Relaxed surfaces of AlTaO4 (P-421m)

Miller indices refer to the conventional cell with roughly a = 4.6 Å, c = 6.0 Å. A slab's termination, or an adsorbate's site, needn't be the most stable one. Unless it was free, the lattice is the bulk crystal's, which may come from another functional.

A (101) slab (4 Al, 16 O and 4 Ta atoms), relaxed in r2SCAN:
24
Lattice="4.5699 0 0 0 7.4805 0 0 0 21.6111" pbc="T T F"
O 0.932 1.188 7.438
O 3.969 4.133 7.713
Al 0.017 2.515 8.113
O 1.425 5.948 8.34
Ta 2.021 0.215 8.655
O 3.162 1.83 8.851
Ta 4.507 5.007 9.266
O 0.959 3.286 9.424
O 3.696 6.807 9.521
O 1.265 0.787 10.225
Al 2.283 2.576 10.401
O 3.174 4.213 10.537
O 0.889 5.666 11.074
Al 4.568 7.303 11.21
O 3.55 1.61 11.386
O 1.411 3.072 12.09
O 3.244 6.593 12.188
Ta 2.222 4.871 12.345
O 0.877 0.568 12.76
Ta 4.306 2.182 12.956
O 3.71 3.931 13.271
Al 2.302 7.364 13.498
O 1.684 5.746 13.898
O 3.217 1.21 14.173

A (101) slab with OH added as an adsorbate (8 Al, 1 H, 33 O and 8 Ta atoms, net moment 1 μB), relaxed in r2SCAN with the first 24 atoms held:
50
Lattice="4.5699 7.4805 0 -4.5699 7.4805 0 0 0 21.6111" pbc="T T F"
O -3.637 8.669 6.188
O 0.932 8.669 6.188
O -0.601 4.133 6.463
O -0.601 11.613 6.463
Al 0.017 2.515 6.863
Al 0.017 9.995 6.863
O -3.145 5.948 7.09
O 1.425 5.948 7.09
Ta -2.549 7.696 7.405
Ta 2.021 7.696 7.405
O -1.408 9.311 7.601
O 3.162 9.311 7.601
Ta -0.063 5.007 8.016
Ta -0.063 12.488 8.016
O 0.959 3.286 8.174
O 0.959 10.766 8.174
O -0.874 6.807 8.271
O 3.696 6.807 8.271
O -3.305 8.268 8.975
O 1.265 8.268 8.975
Al -2.287 10.056 9.151
Al 2.283 10.056 9.151
O -1.395 4.213 9.287
O -1.395 11.693 9.287
O 0.873 5.668 9.819
O 0.878 13.142 9.811
Al -0.011 7.35 9.994
Al -0.019 14.774 9.951
O 3.538 9.085 10.133
O -0.985 9.094 10.191
O 1.383 3.057 10.811
O 1.384 10.55 10.793
O -1.347 6.597 10.921
O 3.224 6.583 10.928
Ta -2.372 4.843 11.078
Ta 2.207 4.865 11.096
O -3.723 8.016 11.472
O 0.856 8.031 11.519
Ta -0.243 2.176 11.685
O -0.884 3.905 12.022
O -0.929 11.377 11.983
Ta -0.071 9.713 12.128
Al -2.308 7.343 12.219
Al 2.294 7.354 12.249
O -2.915 5.726 12.62
O 1.678 5.736 12.653
O -1.461 8.684 12.906
O 3.26 8.657 12.932
O 1.02 9.986 13.619
H 1.948 9.726 13.738

A (101) slab (8 Al, 32 O and 8 Ta atoms), relaxed in r2SCAN with the first 24 atoms held:
48
Lattice="4.5699 7.4805 0 -4.5699 7.4805 0 0 0 21.6111" pbc="T T F"
O -3.637 8.669 6.188
O 0.932 8.669 6.188
O -0.601 4.133 6.463
O -0.601 11.613 6.463
Al 0.017 2.515 6.863
Al 0.017 9.995 6.863
O -3.145 5.948 7.09
O 1.425 5.948 7.09
Ta -2.549 7.696 7.405
Ta 2.021 7.696 7.405
O -1.408 9.311 7.601
O 3.162 9.311 7.601
Ta -0.063 5.007 8.016
Ta -0.063 12.488 8.016
O 0.959 3.286 8.174
O 0.959 10.766 8.174
O -0.874 6.807 8.271
O 3.696 6.807 8.271
O -3.305 8.268 8.975
O 1.265 8.268 8.975
Al -2.287 10.056 9.151
Al 2.283 10.056 9.151
O -1.395 4.213 9.287
O -1.395 11.693 9.287
O 0.89 5.667 9.826
O 0.89 13.147 9.825
Al 0 7.303 9.962
Al -0.001 14.785 9.961
O -1.02 9.092 10.136
O 3.551 9.092 10.135
O 1.413 3.073 10.839
O 1.411 10.553 10.84
O -1.326 6.593 10.938
O 3.246 6.593 10.939
Ta -2.348 4.872 11.095
Ta 2.223 4.873 11.096
O -3.692 8.05 11.51
O 0.878 8.049 11.511
Ta -0.263 2.184 11.706
Ta -0.265 9.664 11.706
O -0.856 3.932 12.021
O -0.86 11.412 12.024
Al -2.268 7.364 12.25
Al 2.303 7.365 12.25
O -2.886 5.746 12.649
O 1.684 5.747 12.649
O -1.352 8.691 12.925
O 3.22 8.69 12.925

A (101) slab (8 Al, 32 O and 8 Ta atoms), relaxed in HSE06+D4 with the first 24 atoms held:
48
Lattice="4.5699 7.4805 0 -4.5699 7.4805 0 0 0 21.6111" pbc="T T F"
O -3.637 8.669 6.188
O 0.932 8.669 6.188
O -0.601 4.133 6.463
O -0.601 11.613 6.463
Al 0.017 2.515 6.863
Al 0.017 9.995 6.863
O -3.145 5.948 7.09
O 1.425 5.948 7.09
Ta -2.549 7.696 7.405
Ta 2.021 7.696 7.405
O -1.408 9.311 7.601
O 3.162 9.311 7.601
Ta -0.063 5.007 8.016
Ta -0.063 12.488 8.016
O 0.959 3.286 8.174
O 0.959 10.766 8.174
O -0.874 6.807 8.271
O 3.696 6.807 8.271
O -3.305 8.268 8.975
O 1.265 8.268 8.975
Al -2.287 10.056 9.151
Al 2.283 10.056 9.151
O -1.395 4.213 9.287
O -1.395 11.693 9.287
O 0.889 5.663 9.808
O 0.889 13.143 9.808
Al 0.002 7.299 9.948
Al 0.002 14.78 9.948
O -1.023 9.094 10.126
O 3.547 9.094 10.126
O 1.406 3.078 10.832
O 1.406 10.559 10.832
O -1.327 6.59 10.913
O 3.243 6.59 10.913
Ta -2.342 4.873 11.075
Ta 2.228 4.873 11.075
O -3.695 8.05 11.491
O 0.875 8.05 11.491
Ta -0.261 2.182 11.685
Ta -0.261 9.662 11.685
O -0.869 3.922 11.997
O -0.869 11.403 11.997
Al -2.265 7.368 12.215
Al 2.305 7.368 12.215
O -2.879 5.752 12.617
O 1.691 5.752 12.617
O -1.347 8.688 12.892
O 3.223 8.688 12.892

A (101) slab with OH added as an adsorbate (8 Al, 1 H, 33 O and 8 Ta atoms, net moment 1 μB), relaxed in HSE06+D4 with the first 24 atoms held:
50
Lattice="4.5699 7.4805 0 -4.5699 7.4805 0 0 0 21.6111" pbc="T T F"
O -3.637 8.669 6.188
O 0.932 8.669 6.188
O -0.601 4.133 6.463
O -0.601 11.613 6.463
Al 0.017 2.515 6.863
Al 0.017 9.995 6.863
O -3.145 5.948 7.09
O 1.425 5.948 7.09
Ta -2.549 7.696 7.405
Ta 2.021 7.696 7.405
O -1.408 9.311 7.601
O 3.162 9.311 7.601
Ta -0.063 5.007 8.016
Ta -0.063 12.488 8.016
O 0.959 3.286 8.174
O 0.959 10.766 8.174
O -0.874 6.807 8.271
O 3.696 6.807 8.271
O -3.305 8.268 8.975
O 1.265 8.268 8.975
Al -2.287 10.056 9.151
Al 2.283 10.056 9.151
O -1.395 4.213 9.287
O -1.395 11.693 9.287
O 0.882 5.653 9.809
O 0.884 13.139 9.796
Al -0.01 14.768 9.94
Al 0.024 7.306 9.991
O 3.538 9.086 10.125
O -0.97 9.089 10.173
O 1.399 3.049 10.806
O 1.387 10.557 10.795
O -1.342 6.599 10.897
O 3.235 6.573 10.906
Ta -2.355 4.849 11.056
Ta 2.232 4.851 11.076
O -3.719 8.019 11.458
O 0.867 8.035 11.505
Ta -0.238 2.176 11.663
O -0.876 3.899 11.992
O -0.918 11.356 11.974
Ta -0.023 9.721 12.139
Al -2.297 7.345 12.189
Al 2.311 7.349 12.216
O -2.897 5.731 12.592
O 1.698 5.735 12.619
O -1.434 8.686 12.849
O 3.265 8.657 12.904
O 1.035 9.978 13.645
H 1.959 9.697 13.751
